Relaxed crystal structures

Hf2ON2 (P1), relaxed in HSE06:
{"group": "P1", "cell": {"a": 8.686, "b": 8.7, "c": 8.71, "alpha": 109.32, "beta": 109.46, "gamma": 109.4}, "sites": [["Hf", "1a", 0, 0, 0], ["Hf", "1a", 0.0009, 0.4947, 0.5058], ["Hf", "1a", 0.0416, 0.2894, 0.8246], ["Hf", "1a", 0.2149, 0.2554, 0.5473], ["Hf", "1a", 0.2512, 0.0463, 0.7931], ["Hf", "1a", 0.2643, 0.5436, 0.2959], ["Hf", "1a", 0.2833, 0.8259, 0.0494], ["Hf", "1a", 0.4669, 0.7847, 0.7497], ["Hf", "1a", 0.4933, 0.0645, 0.5757], ["Hf", "1a", 0.5006, 0.5715, 0.0826], ["Hf", "1a", 0.5313, 0.2801, 0.3182], ["Hf", "1a", 0.7151, 0.7562, 0.5418], ["Hf", "1a", 0.7454, 0.0403, 0.3003], ["Hf", "1a", 0.7556, 0.551, 0.8089], ["Hf", "1a", 0.7723, 0.3162, 0.0389], ["Hf", "1a", 0.9643, 0.7891, 0.2586], ["O", "1a", 0.0047, 0.2648, 0.0658], ["O", "1a", 0.0231, 0.5839, 0.3043], ["O", "1a", 0.2004, 0.7601, 0.7575], ["O", "1a", 0.483, 0.3134, 0.556], ["O", "1a", 0.5199, 0.8022, 0.0183], ["O", "1a", 0.7842, 0.2993, 0.7799], ["O", "1a", 0.8012, 0.5501, 0.5721], ["O", "1a", 0.9866, 0.0517, 0.2546], ["N", "1a", 0.0206, 0.7673, 0.0308], ["N", "1a", 0.2154, 0.9914, 0.5147], ["N", "1a", 0.2374, 0.5704, 0.0538], ["N", "1a", 0.2577, 0.5015, 0.5276], ["N", "1a", 0.2843, 0.0829, 0.0633], ["N", "1a", 0.2973, 0.311, 0.8237], ["N", "1a", 0.4801, 0.4929, 0.2848], ["N", "1a", 0.4874, 0.8089, 0.517], ["N", "1a", 0.5109, 0.0252, 0.3266], ["N", "1a", 0.5231, 0.0686, 0.8371], ["N", "1a", 0.7041, 0.521, 0.0178], ["N", "1a", 0.712, 0.7713, 0.8033], ["N", "1a", 0.7426, 0.2713, 0.2516], ["N", "1a", 0.7623, 0.8131, 0.335], ["N", "1a", 0.9746, 0.2733, 0.5636], ["N", "1a", 0.9776, 0.0068, 0.7502]]}

Al2OSe2 (P-3m1), relaxed in HSE06:
{"group": "P-3m1", "cell": {"a": 3.774, "c": 9.703}, "sites": [["O", "1a", 0, 0, 0], ["Al", "2c", 0, 0, 0.1725], ["Se", "2d", "1/3", "2/3", 0.2841]]}

Sn2OF2 (C2/m), relaxed in HSE06:
{"group": "C2/m", "cell": {"a": 9.503, "b": 8.383, "c": 5.104, "beta": 97.1}, "sites": [["Sn", "4i", 0.2747, 0, 0.4908], ["Sn", "4g", 0, 0.1948, 0], ["O", "4i", 0.1065, 0, 0.1927], ["F", "8j", 0.1689, 0.1722, 0.6958]]}

Sn2OF2 (C2/m), relaxed in HSEsol:
{"group": "C2/m", "cell": {"a": 9.21, "b": 7.941, "c": 5.028, "beta": 97.29}, "sites": [["Sn", "4i", 0.2845, 0, 0.4881], ["Sn", "4g", 0, 0.2047, 0], ["O", "4i", 0.1079, 0, 0.1953], ["F", "8j", 0.1736, 0.1793, 0.7001]]}

Ge2ON2 (Imm2), relaxed in HSE06:
{"group": "Imm2", "cell": {"a": 9.252, "b": 3.069, "c": 4.902}, "sites": [["Ge", "4c", 0.1767, 0, 0], ["N", "4c", 0.2906, 0, 0.308], ["O", "2a", 0, 0, 0.1293]]}

Sr2H2O (P-3m1), relaxed in HSE06:
{"group": "P-3m1", "cell": {"a": 3.86, "c": 6.333}, "sites": [["O", "1a", 0, 0, 0], ["Sr", "2d", "1/3", "2/3", 0.2236], ["H", "2d", "1/3", "2/3", 0.6251]]}

Ca2H2O (P-3m1), relaxed in HSE06:
{"group": "P-3m1", "cell": {"a": 3.571, "c": 5.936}, "sites": [["O", "1a", 0, 0, 0], ["Ca", "2d", "1/3", "2/3", 0.2247], ["H", "2d", "1/3", "2/3", 0.6252]]}
